Relaxed surfaces of SbSr2 (R-3m)

Miller indices refer to the conventional cell with roughly a = 4.8 Å, c = 23.0 Å. A slab's termination, or an adsorbate's site, needn't be the most stable one. Unless it was free, the lattice is the bulk crystal's, which may come from another functional.

A (0001) slab (2 Sb and 4 Sr atoms), relaxed in r2SCAN+rVV10:
6
Lattice="4.8319 0 0 -2.416 4.1846 0 0 0 26.2252" pbc="T T F"
Sr 0 0 7.825
Sb 0 2.79 9.372
Sr 2.416 1.395 11.194
Sr 0 2.79 15.031
Sb 2.416 1.395 16.853
Sr 0 0 18.4
